Relaxed structures from a DFT study of N at the coincidence interface of Cu(111) with two sheets of graphene

They can include metastable forms and reference structures, such as a clean host or a free molecule. Learned potentials proposed many of the starting structures, and made any amorphous part.

A periodic cell (C52Cu84N), relaxed in r2SCAN+rVV10 with the first 38 atoms held:
137
Lattice="7.5521 4.3602 0 -7.5521 4.3602 0 0 0 22.0995" pbc="T T T"
C -0.976 0.972 15.995
C 1.734 1.643 15.992
C 3.09 1.979 15.993
C -0.589 2.314 15.988
C 0.766 2.649 15.987
C -2.912 2.985 15.992
C -1.557 3.321 15.987
C 3.477 3.32 15.992
C -5.236 3.655 15.992
C 4.833 3.656 15.995
C -3.881 3.991 15.993
C 1.154 3.991 15.98
C 2.509 4.326 15.987
C -6.204 4.662 15.993
C -1.17 4.662 15.98
C 0.186 4.997 15.978
C 5.22 4.997 15.995
C -3.493 5.333 15.992
C -2.138 5.668 15.987
C 2.897 5.668 15.988
C 4.252 6.003 15.995
C 0.573 6.339 15.98
C 1.929 6.674 15.987
C -1.75 7.01 15.988
C -0.395 7.345 15.987
C -0.008 8.686 15.992
Cu -1.072 1.363 19.25
Cu 5.219 3.543 19.25
Cu 3.962 5.725 19.25
Cu 1.446 1.365 19.251
Cu -4.851 3.544 19.251
Cu -2.331 3.541 19.253
Cu 0.188 3.544 19.256
Cu 2.705 3.545 19.253
Cu -3.59 5.722 19.251
Cu -1.074 5.722 19.256
Cu 1.443 5.726 19.256
Cu 0.183 7.905 19.253
Cu -2.327 2.089 1.223
Cu 0.19 2.09 1.226
Cu 2.708 2.09 1.224
Cu -6.103 4.27 1.219
Cu -3.585 4.27 1.224
Cu -1.067 4.27 1.22
Cu 1.449 4.27 1.22
Cu 3.966 4.269 1.225
Cu 6.484 4.269 1.219
Cu -2.326 6.45 1.22
Cu 0.19 6.451 1.222
Cu 2.708 6.451 1.219
Cu -1.068 1.36 3.269
Cu 1.451 1.36 3.271
Cu -4.844 3.542 3.272
Cu -2.324 3.543 3.269
Cu 0.192 3.545 3.272
Cu 2.707 3.542 3.269
Cu 5.228 3.541 3.271
Cu -3.582 5.723 3.269
Cu -1.067 5.722 3.268
Cu 1.45 5.723 3.268
Cu 3.966 5.724 3.269
Cu 0.191 7.902 3.268
Cu 0.191 0.631 5.317
Cu -3.584 2.814 5.316
Cu -1.066 2.809 5.315
Cu 1.448 2.812 5.317
Cu 3.964 2.815 5.315
Cu -4.843 4.994 5.319
Cu -2.327 4.992 5.316
Cu 0.19 4.996 5.322
Cu 2.705 4.995 5.315
Cu 5.224 4.992 5.315
Cu -1.066 7.172 5.321
Cu 1.447 7.173 5.324
Cu -2.323 2.085 7.346
Cu 0.195 2.094 7.361
Cu 2.71 2.087 7.35
Cu -6.103 4.273 7.364
Cu -3.588 4.264 7.36
Cu -1.073 4.262 7.356
Cu 1.457 4.266 7.36
Cu 3.974 4.262 7.356
Cu 6.489 4.271 7.358
Cu -2.331 6.441 7.356
Cu 0.192 6.446 7.38
Cu 2.716 6.443 7.358
Cu -1.065 1.411 9.381
Cu 1.455 1.412 9.39
Cu -4.839 3.54 9.397
Cu -2.369 3.508 9.385
Cu 0.194 3.542 9.398
Cu 2.756 3.511 9.385
Cu 5.23 3.538 9.388
Cu -1.208 5.635 9.43
Cu 1.595 5.645 9.44
Cu -3.629 5.694 9.39
Cu 4.018 5.692 9.381
Cu 0.196 8.056 9.448
N 0.187 6.435 10.239
C 0.365 1.339 12.713
C 1.72 1.677 12.697
C -1.958 2.011 12.701
C -0.603 2.347 12.702
C -4.283 2.683 12.719
C -2.926 3.018 12.697
C 2.108 3.019 12.7
C 3.464 3.354 12.706
C -5.253 3.688 12.738
C -0.216 3.69 12.726
C 1.14 4.026 12.739
C -2.538 4.36 12.714
C 3.85 4.695 12.714
C -4.864 5.03 12.7
C 5.207 5.029 12.712
C -3.508 5.366 12.702
C 2.881 5.701 12.74
C -3.119 6.707 12.718
C 6.175 4.023 12.751
C 7.531 4.358 12.762
C -1.184 4.697 12.76
C 1.527 5.367 12.79
C -0.797 6.036 12.817
C 0.559 6.372 12.833
C -1.764 7.041 12.773
C 0.946 7.713 12.802
Cu 0.186 0.636 21.279
Cu -3.591 2.816 21.279
Cu -1.073 2.814 21.28
Cu 1.445 2.814 21.281
Cu 3.962 2.815 21.279
Cu -4.848 4.995 21.279
Cu -2.332 4.995 21.28
Cu 0.186 4.996 21.281
Cu 2.704 4.995 21.279
Cu 5.219 4.996 21.277
Cu -1.073 7.176 21.278
Cu 1.444 7.177 21.279

A periodic cell (C52Cu84N), relaxed in r2SCAN+rVV10 with the first 38 atoms held:
137
Lattice="7.5521 4.3602 0 -7.5521 4.3602 0 0 0 22.0995" pbc="T T T"
C -0.976 0.972 15.995
C 1.734 1.643 15.992
C 3.09 1.979 15.993
C -0.589 2.314 15.988
C 0.766 2.649 15.987
C -2.912 2.985 15.992
C -1.557 3.321 15.987
C 3.477 3.32 15.992
C -5.236 3.655 15.992
C 4.833 3.656 15.995
C -3.881 3.991 15.993
C 1.154 3.991 15.98
C 2.509 4.326 15.987
C -6.204 4.662 15.993
C -1.17 4.662 15.98
C 0.186 4.997 15.978
C 5.22 4.997 15.995
C -3.493 5.333 15.992
C -2.138 5.668 15.987
C 2.897 5.668 15.988
C 4.252 6.003 15.995
C 0.573 6.339 15.98
C 1.929 6.674 15.987
C -1.75 7.01 15.988
C -0.395 7.345 15.987
C -0.008 8.686 15.992
Cu -1.072 1.363 19.25
Cu 5.219 3.543 19.25
Cu 3.962 5.725 19.25
Cu 1.446 1.365 19.251
Cu -4.851 3.544 19.251
Cu -2.331 3.541 19.253
Cu 0.188 3.544 19.256
Cu 2.705 3.545 19.253
Cu -3.59 5.722 19.251
Cu -1.074 5.722 19.256
Cu 1.443 5.726 19.256
Cu 0.183 7.905 19.253
Cu -2.331 2.084 1.218
Cu 0.187 2.085 1.221
Cu 2.705 2.084 1.219
Cu -6.108 4.265 1.219
Cu -3.591 4.263 1.225
Cu -1.073 4.263 1.221
Cu 1.446 4.264 1.22
Cu 3.963 4.264 1.223
Cu 6.481 4.265 1.218
Cu -2.33 6.443 1.223
Cu 0.186 6.444 1.226
Cu 2.703 6.445 1.223
Cu -1.073 1.354 3.266
Cu 1.444 1.354 3.267
Cu -4.852 3.533 3.268
Cu -2.33 3.532 3.271
Cu 0.186 3.533 3.269
Cu 2.702 3.533 3.272
Cu 5.223 3.535 3.267
Cu -3.592 5.715 3.27
Cu -1.074 5.711 3.27
Cu 1.444 5.711 3.271
Cu 3.963 5.714 3.268
Cu 0.185 7.897 3.27
Cu 0.182 0.625 5.319
Cu -3.598 2.804 5.314
Cu -1.074 2.8 5.322
Cu 1.439 2.801 5.325
Cu 3.961 2.802 5.315
Cu -4.854 4.983 5.314
Cu -2.336 4.979 5.318
Cu 0.182 4.979 5.32
Cu 2.7 4.982 5.319
Cu 5.217 4.982 5.311
Cu -1.075 7.158 5.313
Cu 1.438 7.161 5.315
Cu -2.329 6.428 7.347
Cu 2.695 6.435 7.348
Cu -2.345 2.068 7.353
Cu 0.181 2.069 7.381
Cu 2.71 2.068 7.356
Cu -3.588 4.248 7.36
Cu 6.469 4.249 7.351
Cu -6.106 4.254 7.355
Cu -1.071 4.253 7.366
Cu 1.439 4.257 7.366
Cu 3.957 4.25 7.355
Cu 0.183 6.441 7.36
Cu -1.245 1.256 9.429
Cu 1.592 1.278 9.434
Cu -4.814 3.496 9.387
Cu -2.338 3.521 9.394
Cu 2.709 3.524 9.389
Cu 5.175 3.485 9.38
Cu -3.541 5.676 9.386
Cu -1.07 5.746 9.387
Cu 1.436 5.75 9.388
Cu 3.898 5.678 9.381
Cu 0.184 7.892 9.392
Cu 0.193 3.657 9.457
N 0.161 2.023 10.236
C -4.249 2.714 12.692
C -2.893 3.048 12.721
C 3.495 3.384 12.711
C -5.218 3.72 12.703
C 6.208 4.056 12.733
C -2.507 4.39 12.709
C -1.151 4.724 12.73
C 3.884 4.726 12.706
C -4.832 5.063 12.729
C 5.239 5.062 12.737
C -3.476 5.397 12.699
C 1.559 5.396 12.703
C 2.915 5.732 12.695
C -0.764 6.067 12.701
C 0.591 6.403 12.698
C -3.088 6.739 12.699
C -1.732 7.074 12.697
C 0.978 7.746 12.713
C 0.011 0.032 12.767
C 0.398 1.371 12.824
C 1.753 1.707 12.79
C -1.924 2.043 12.775
C -0.571 2.378 12.829
C 2.14 3.048 12.756
C -0.184 3.719 12.79
C 1.171 4.054 12.754
Cu 0.184 0.634 21.277
Cu -3.594 2.813 21.278
Cu -1.075 2.812 21.278
Cu 1.444 2.812 21.279
Cu 3.961 2.813 21.279
Cu -4.851 4.992 21.278
Cu -2.336 4.992 21.28
Cu 0.183 4.993 21.282
Cu 2.703 4.993 21.28
Cu 5.219 4.993 21.277
Cu -1.075 7.172 21.279
Cu 1.441 7.172 21.281

A periodic cell (C52Cu84), relaxed in r2SCAN+rVV10 with the first 38 atoms held:
136
Lattice="7.5521 4.3602 0 -7.5521 4.3602 0 0 0 22.0995" pbc="T T T"
C -0.976 0.972 15.995
C 1.734 1.643 15.992
C 3.09 1.979 15.993
C -0.589 2.314 15.988
C 0.766 2.649 15.987
C -2.912 2.985 15.992
C -1.557 3.321 15.987
C 3.477 3.32 15.992
C -5.236 3.655 15.992
C 4.833 3.656 15.995
C -3.881 3.991 15.993
C 1.154 3.991 15.98
C 2.509 4.326 15.987
C -6.204 4.662 15.993
C -1.17 4.662 15.98
C 0.186 4.997 15.978
C 5.22 4.997 15.995
C -3.493 5.333 15.992
C -2.138 5.668 15.987
C 2.897 5.668 15.988
C 4.252 6.003 15.995
C 0.573 6.339 15.98
C 1.929 6.674 15.987
C -1.75 7.01 15.988
C -0.395 7.345 15.987
C -0.008 8.686 15.992
Cu -1.072 1.363 19.25
Cu 5.219 3.543 19.25
Cu 3.962 5.725 19.25
Cu 1.446 1.365 19.251
Cu -4.851 3.544 19.251
Cu -2.331 3.541 19.253
Cu 0.188 3.544 19.256
Cu 2.705 3.545 19.253
Cu -3.59 5.722 19.251
Cu -1.074 5.722 19.256
Cu 1.443 5.726 19.256
Cu 0.183 7.905 19.253
Cu -2.327 2.093 1.232
Cu 0.191 2.093 1.233
Cu 2.708 2.093 1.233
Cu -6.103 4.274 1.233
Cu -3.586 4.273 1.233
Cu -1.068 4.273 1.234
Cu 1.45 4.273 1.234
Cu 3.967 4.273 1.232
Cu 6.484 4.274 1.232
Cu -2.327 6.453 1.233
Cu 0.19 6.454 1.234
Cu 2.708 6.453 1.233
Cu -1.069 1.366 3.286
Cu 1.449 1.366 3.286
Cu -4.845 3.546 3.286
Cu -2.328 3.546 3.286
Cu 0.19 3.546 3.287
Cu 2.708 3.546 3.286
Cu 5.225 3.546 3.286
Cu -3.586 5.726 3.286
Cu -1.069 5.726 3.287
Cu 1.448 5.726 3.287
Cu 3.966 5.726 3.286
Cu 0.189 7.907 3.286
Cu 0.189 0.639 5.339
Cu -3.588 2.819 5.339
Cu -1.07 2.819 5.339
Cu 1.448 2.819 5.34
Cu 3.965 2.818 5.339
Cu -4.846 4.999 5.34
Cu -2.329 4.998 5.34
Cu 0.189 4.999 5.341
Cu 2.706 4.999 5.34
Cu 5.224 4.999 5.338
Cu -1.07 7.179 5.34
Cu 1.447 7.179 5.34
Cu -2.324 2.095 7.384
Cu 0.195 2.096 7.386
Cu 2.712 2.095 7.387
Cu -6.1 4.276 7.387
Cu -3.583 4.275 7.387
Cu -1.065 4.275 7.388
Cu 1.453 4.275 7.388
Cu 3.97 4.274 7.385
Cu 6.488 4.275 7.385
Cu -2.323 6.454 7.387
Cu 0.194 6.455 7.388
Cu 2.71 6.455 7.386
Cu -1.065 1.37 9.415
Cu 1.453 1.37 9.421
Cu -4.843 3.548 9.421
Cu -2.326 3.548 9.418
Cu 0.193 3.549 9.421
Cu 2.713 3.547 9.42
Cu 5.231 3.548 9.417
Cu -3.582 5.727 9.422
Cu -1.065 5.728 9.422
Cu 1.452 5.727 9.422
Cu 3.969 5.726 9.416
Cu 0.195 7.91 9.42
C 0.275 1.372 12.688
C 1.631 1.708 12.681
C -2.048 2.043 12.696
C -0.693 2.379 12.691
C -4.372 2.715 12.687
C -3.016 3.05 12.69
C 2.018 3.05 12.681
C 3.373 3.385 12.686
C -5.34 3.721 12.681
C -0.305 3.72 12.682
C 1.05 4.056 12.68
C 6.084 4.056 12.693
C -2.629 4.391 12.683
C 7.44 4.391 12.689
C -1.274 4.727 12.682
C 3.761 4.727 12.693
C -4.953 5.062 12.68
C 5.116 5.062 12.698
C -3.598 5.398 12.68
C 1.437 5.398 12.68
C 2.793 5.733 12.688
C -0.887 6.068 12.68
C 0.469 6.404 12.68
C -3.211 6.739 12.684
C -1.855 7.075 12.687
C 0.856 7.745 12.682
Cu 0.186 0.638 21.285
Cu -3.592 2.817 21.285
Cu -1.073 2.816 21.286
Cu 1.445 2.817 21.286
Cu 3.962 2.816 21.285
Cu -4.849 4.997 21.285
Cu -2.333 4.996 21.286
Cu 0.185 4.997 21.288
Cu 2.703 4.997 21.286
Cu 5.22 4.997 21.283
Cu -1.074 7.177 21.286
Cu 1.443 7.178 21.286

A slab (C52Cu84N), relaxed in r2SCAN+rVV10 with the first 38 atoms held:
137
Lattice="7.5521 4.3602 0 -7.5521 4.3602 0 0 0 31.86" pbc="T T F"
C -0.976 0.972 9.832
C 1.734 1.643 9.83
C 3.09 1.979 9.83
C -0.589 2.314 9.825
C 0.766 2.649 9.824
C -2.912 2.985 9.829
C -1.557 3.321 9.824
C 3.477 3.32 9.829
C -5.236 3.655 9.83
C 4.833 3.656 9.832
C -3.881 3.991 9.83
C 1.154 3.991 9.818
C 2.509 4.326 9.824
C -6.204 4.662 9.83
C -1.17 4.662 9.818
C 0.186 4.997 9.815
C 5.22 4.997 9.832
C -3.493 5.333 9.83
C -2.138 5.668 9.824
C 2.897 5.668 9.825
C 4.252 6.003 9.832
C 0.573 6.339 9.818
C 1.929 6.674 9.824
C -1.75 7.01 9.825
C -0.395 7.345 9.824
C -0.008 8.686 9.829
Cu -1.072 1.363 13.087
Cu 1.446 1.365 13.088
Cu -4.851 3.544 13.088
Cu -2.331 3.541 13.09
Cu 0.188 3.544 13.093
Cu 2.705 3.545 13.09
Cu 5.219 3.543 13.087
Cu -3.59 5.722 13.088
Cu -1.074 5.722 13.093
Cu 1.443 5.726 13.093
Cu 3.962 5.725 13.087
Cu 0.183 7.905 13.09
C 0.25 1.287 6.465
C 1.605 1.623 6.465
C -2.074 1.958 6.465
C -0.719 2.294 6.465
C -4.398 2.629 6.465
C -3.042 2.964 6.465
C 1.992 2.964 6.464
C 3.348 3.3 6.465
C -5.366 3.635 6.465
C -0.331 3.635 6.463
C 1.024 3.971 6.463
C 6.059 3.97 6.465
C -2.655 4.306 6.465
C 7.414 4.306 6.465
C -1.3 4.641 6.464
C 3.735 4.641 6.465
C -4.979 4.977 6.465
C 5.091 4.977 6.466
C -3.623 5.312 6.465
C 1.411 5.312 6.463
C 2.767 5.648 6.465
C -0.912 5.983 6.463
C 0.443 6.318 6.463
C -3.236 6.654 6.465
C -1.881 6.989 6.465
C 0.831 7.66 6.464
Cu 0.186 0.638 15.126
Cu -3.593 2.817 15.126
Cu -1.073 2.817 15.127
Cu 1.446 2.818 15.125
Cu 3.962 2.816 15.126
Cu -4.849 4.997 15.127
Cu -2.333 4.995 15.124
Cu 0.185 4.997 15.13
Cu 2.703 4.998 15.126
Cu 5.22 4.997 15.122
Cu -1.074 7.176 15.127
Cu 1.442 7.179 15.125
Cu -2.328 2.093 17.173
Cu 0.191 2.094 17.174
Cu 2.706 2.093 17.177
Cu -6.103 4.272 17.177
Cu -3.585 4.274 17.178
Cu -1.071 4.275 17.178
Cu 1.448 4.272 17.178
Cu 3.966 4.273 17.174
Cu 6.483 4.273 17.173
Cu -2.328 6.452 17.176
Cu 0.191 6.455 17.179
Cu 2.706 6.454 17.176
Cu -1.069 1.366 19.229
Cu 1.446 1.365 19.233
Cu -4.841 3.547 19.234
Cu -2.327 3.546 19.234
Cu 0.187 3.545 19.233
Cu 2.708 3.547 19.235
Cu 5.226 3.547 19.229
Cu -3.587 5.731 19.234
Cu -1.066 5.73 19.234
Cu 1.452 5.723 19.234
Cu 3.967 5.727 19.229
Cu 0.19 7.907 19.234
Cu 0.182 0.639 21.293
Cu -3.584 2.814 21.292
Cu -1.073 2.814 21.293
Cu 1.443 2.816 21.286
Cu 3.968 2.824 21.293
Cu -4.846 5 21.288
Cu -2.328 5.005 21.285
Cu 0.189 4.999 21.289
Cu 2.712 4.999 21.293
Cu 5.223 4.999 21.289
Cu -1.072 7.185 21.292
Cu 1.452 7.177 21.285
Cu 2.717 2.099 23.327
Cu -6.11 4.278 23.327
Cu -3.584 4.265 23.325
Cu -1.068 4.265 23.327
Cu 1.459 4.279 23.327
Cu 0.183 6.459 23.326
Cu -2.327 2.084 23.36
Cu 0.189 2.093 23.35
Cu 3.976 4.279 23.363
Cu 6.476 4.279 23.36
Cu -2.327 6.46 23.352
Cu 2.713 6.451 23.352
Cu 1.477 1.377 25.361
Cu 2.692 3.538 25.366
Cu -4.863 3.564 25.359
Cu -2.326 3.567 25.365
Cu 0.214 3.566 25.361
Cu -3.589 5.701 25.359
Cu -1.063 5.702 25.359
Cu 1.425 5.737 25.359
Cu 0.208 7.898 25.366
Cu -0.986 1.414 25.463
Cu 5.225 3.463 25.473
Cu 3.894 5.769 25.472
N 5.237 5.007 26.433

A slab (C52Cu84N), relaxed in r2SCAN+rVV10 with the first 38 atoms held:
137
Lattice="7.5521 4.3602 0 -7.5521 4.3602 0 0 0 31.86" pbc="T T F"
C -0.976 0.972 9.832
C 1.734 1.643 9.83
C 3.09 1.979 9.83
C -0.589 2.314 9.825
C 0.766 2.649 9.824
C -2.912 2.985 9.829
C -1.557 3.321 9.824
C 3.477 3.32 9.829
C -5.236 3.655 9.83
C 4.833 3.656 9.832
C -3.881 3.991 9.83
C 1.154 3.991 9.818
C 2.509 4.326 9.824
C -6.204 4.662 9.83
C -1.17 4.662 9.818
C 0.186 4.997 9.815
C 5.22 4.997 9.832
C -3.493 5.333 9.83
C -2.138 5.668 9.824
C 2.897 5.668 9.825
C 4.252 6.003 9.832
C 0.573 6.339 9.818
C 1.929 6.674 9.824
C -1.75 7.01 9.825
C -0.395 7.345 9.824
C -0.008 8.686 9.829
Cu -1.072 1.363 13.087
Cu 1.446 1.365 13.088
Cu -4.851 3.544 13.088
Cu -2.331 3.541 13.09
Cu 0.188 3.544 13.093
Cu 2.705 3.545 13.09
Cu 5.219 3.543 13.087
Cu -3.59 5.722 13.088
Cu -1.074 5.722 13.093
Cu 1.443 5.726 13.093
Cu 3.962 5.725 13.087
Cu 0.183 7.905 13.09
C 0.235 1.287 6.469
C 1.59 1.623 6.469
C -2.089 1.958 6.469
C -0.734 2.293 6.468
C -4.413 2.629 6.469
C -3.057 2.964 6.469
C 1.977 2.964 6.468
C 3.333 3.3 6.469
C -5.381 3.635 6.469
C -0.346 3.635 6.467
C 1.009 3.97 6.467
C 6.044 3.97 6.469
C -2.67 4.306 6.468
C 7.399 4.306 6.469
C -1.315 4.641 6.467
C 3.72 4.641 6.469
C -4.994 4.977 6.469
C 5.076 4.977 6.47
C -3.638 5.312 6.469
C 1.396 5.312 6.467
C 2.752 5.647 6.468
C -0.927 5.983 6.467
C 0.428 6.318 6.467
C -3.251 6.654 6.469
C -1.896 6.989 6.468
C 0.815 7.66 6.468
Cu 0.187 0.637 15.126
Cu -3.591 2.816 15.125
Cu -1.074 2.815 15.127
Cu 1.445 2.817 15.127
Cu 3.962 2.816 15.124
Cu -4.849 4.997 15.125
Cu -2.333 4.997 15.125
Cu 0.185 4.997 15.129
Cu 2.702 4.997 15.127
Cu 5.22 4.997 15.124
Cu -1.074 7.177 15.125
Cu 1.444 7.179 15.127
Cu -2.329 2.093 17.18
Cu 0.19 2.094 17.177
Cu 2.709 2.093 17.174
Cu -6.104 4.273 17.178
Cu -3.586 4.273 17.174
Cu -1.07 4.273 17.175
Cu 1.449 4.272 17.181
Cu 3.966 4.271 17.174
Cu 6.483 4.273 17.173
Cu -2.328 6.453 17.177
Cu 0.189 6.454 17.175
Cu 2.707 6.452 17.177
Cu -1.068 1.365 19.232
Cu 1.451 1.367 19.231
Cu -4.843 3.548 19.231
Cu 0.189 3.546 19.232
Cu 2.712 3.544 19.235
Cu 5.226 3.546 19.233
Cu -2.327 3.55 19.235
Cu -3.585 5.727 19.233
Cu -1.069 5.727 19.234
Cu 1.448 5.728 19.232
Cu 3.966 5.726 19.231
Cu 0.188 7.906 19.235
Cu 0.187 0.639 21.288
Cu -3.587 2.819 21.286
Cu -1.07 2.822 21.286
Cu 1.448 2.818 21.286
Cu 3.969 2.817 21.298
Cu -4.847 4.998 21.288
Cu -2.328 5.003 21.298
Cu 0.189 5 21.288
Cu 2.709 4.998 21.286
Cu 5.224 4.998 21.288
Cu -1.072 7.178 21.3
Cu 1.447 7.177 21.288
Cu -2.326 2.106 23.331
Cu 0.192 2.095 23.322
Cu 2.713 2.083 23.346
Cu -6.111 4.269 23.33
Cu -3.592 4.282 23.346
Cu -1.062 4.284 23.347
Cu 1.461 4.268 23.331
Cu 3.979 4.273 23.347
Cu 6.474 4.275 23.348
Cu 0.187 6.444 23.349
Cu 2.71 6.453 23.322
Cu -2.327 6.453 23.371
Cu -1.065 1.403 25.357
Cu 1.42 1.351 25.358
Cu -4.872 3.529 25.358
Cu -2.325 3.54 25.371
Cu 0.222 3.532 25.356
Cu 2.704 3.551 25.371
Cu 1.482 5.711 25.357
Cu 3.97 5.761 25.356
Cu 0.203 7.914 25.371
Cu 5.233 3.647 25.488
Cu -3.676 5.674 25.481
Cu -0.977 5.683 25.488
N -2.333 6.45 26.424

A slab (C52Cu84N), relaxed in r2SCAN+rVV10 with the first 38 atoms held:
137
Lattice="7.5521 4.3602 0 -7.5521 4.3602 0 0 0 31.86" pbc="T T F"
C -0.976 0.972 9.832
C 1.734 1.643 9.83
C 3.09 1.979 9.83
C -0.589 2.314 9.825
C 0.766 2.649 9.824
C -2.912 2.985 9.829
C -1.557 3.321 9.824
C 3.477 3.32 9.829
C -5.236 3.655 9.83
C 4.833 3.656 9.832
C -3.881 3.991 9.83
C 1.154 3.991 9.818
C 2.509 4.326 9.824
C -6.204 4.662 9.83
C -1.17 4.662 9.818
C 0.186 4.997 9.815
C 5.22 4.997 9.832
C -3.493 5.333 9.83
C -2.138 5.668 9.824
C 2.897 5.668 9.825
C 4.252 6.003 9.832
C 0.573 6.339 9.818
C 1.929 6.674 9.824
C -1.75 7.01 9.825
C -0.395 7.345 9.824
C -0.008 8.686 9.829
Cu -1.072 1.363 13.087
Cu 1.446 1.365 13.088
Cu -4.851 3.544 13.088
Cu -2.331 3.541 13.09
Cu 0.188 3.544 13.093
Cu 2.705 3.545 13.09
Cu 5.219 3.543 13.087
Cu -3.59 5.722 13.088
Cu -1.074 5.722 13.093
Cu 1.443 5.726 13.093
Cu 3.962 5.725 13.087
Cu 0.183 7.905 13.09
N -2.519 6.869 4.764
C -3.267 6.685 5.976
C -1.77 7.054 5.976
C 3.366 3.361 6.349
C 6.115 4.041 6.34
C -3.599 5.337 6.339
C -0.85 6.017 6.348
C -2.623 4.353 6.379
C -1.254 4.694 6.391
C 3.77 4.684 6.393
C 5.139 5.026 6.38
C 1.644 1.671 6.547
C -2.032 2.005 6.486
C -0.679 2.346 6.54
C -4.357 2.672 6.542
C -3.005 3.014 6.486
C 2.033 3.017 6.528
C -0.294 3.689 6.532
C 7.452 4.359 6.52
C -4.937 5.019 6.521
C 2.81 5.689 6.535
C 0.482 6.361 6.528
C 0.871 7.707 6.547
C 0.293 1.343 6.574
C -5.33 3.675 6.576
C 1.062 4.022 6.575
C 1.454 5.357 6.576
Cu 0.185 0.637 15.124
Cu -3.592 2.816 15.124
Cu -1.074 2.816 15.125
Cu 1.445 2.817 15.126
Cu 3.962 2.816 15.125
Cu -4.85 4.997 15.124
Cu -2.333 4.996 15.126
Cu 0.185 4.997 15.128
Cu 2.703 4.997 15.125
Cu 5.22 4.997 15.123
Cu -1.074 7.177 15.125
Cu 1.443 7.178 15.126
Cu -2.328 2.093 17.175
Cu 0.19 2.093 17.176
Cu 2.708 2.093 17.176
Cu -6.104 4.273 17.176
Cu -3.587 4.273 17.176
Cu -1.069 4.273 17.176
Cu 1.449 4.273 17.176
Cu 3.966 4.273 17.175
Cu 6.483 4.273 17.175
Cu -2.327 6.453 17.176
Cu 0.19 6.453 17.176
Cu 2.707 6.453 17.176
Cu -1.07 1.366 19.232
Cu 1.448 1.366 19.233
Cu -4.846 3.546 19.233
Cu -2.328 3.546 19.233
Cu 0.189 3.546 19.233
Cu 2.707 3.546 19.233
Cu 5.224 3.546 19.232
Cu -3.587 5.726 19.233
Cu -1.07 5.726 19.233
Cu 1.448 5.726 19.233
Cu 3.965 5.726 19.232
Cu 0.189 7.906 19.233
Cu 0.189 0.639 21.29
Cu -3.587 2.819 21.29
Cu -1.07 2.819 21.29
Cu 1.448 2.819 21.29
Cu 3.965 2.819 21.29
Cu -4.846 4.999 21.29
Cu -2.328 4.999 21.29
Cu 0.189 4.999 21.29
Cu 2.706 4.999 21.29
Cu 5.224 4.999 21.29
Cu -1.07 7.179 21.29
Cu 1.448 7.179 21.29
Cu -2.323 2.095 23.341
Cu 0.194 2.095 23.341
Cu 2.711 2.095 23.341
Cu -6.099 4.275 23.341
Cu -3.582 4.275 23.341
Cu -1.065 4.275 23.341
Cu 1.453 4.275 23.341
Cu 3.97 4.275 23.341
Cu 6.487 4.275 23.341
Cu -2.323 6.455 23.341
Cu 0.194 6.455 23.341
Cu 2.711 6.455 23.341
Cu -1.066 1.368 25.379
Cu 1.452 1.368 25.38
Cu -4.842 3.548 25.38
Cu -2.324 3.548 25.38
Cu 0.193 3.548 25.38
Cu 2.71 3.548 25.38
Cu 5.228 3.548 25.38
Cu -3.583 5.728 25.38
Cu -1.066 5.728 25.38
Cu 1.452 5.728 25.38
Cu 3.969 5.728 25.379
Cu 0.193 7.908 25.38
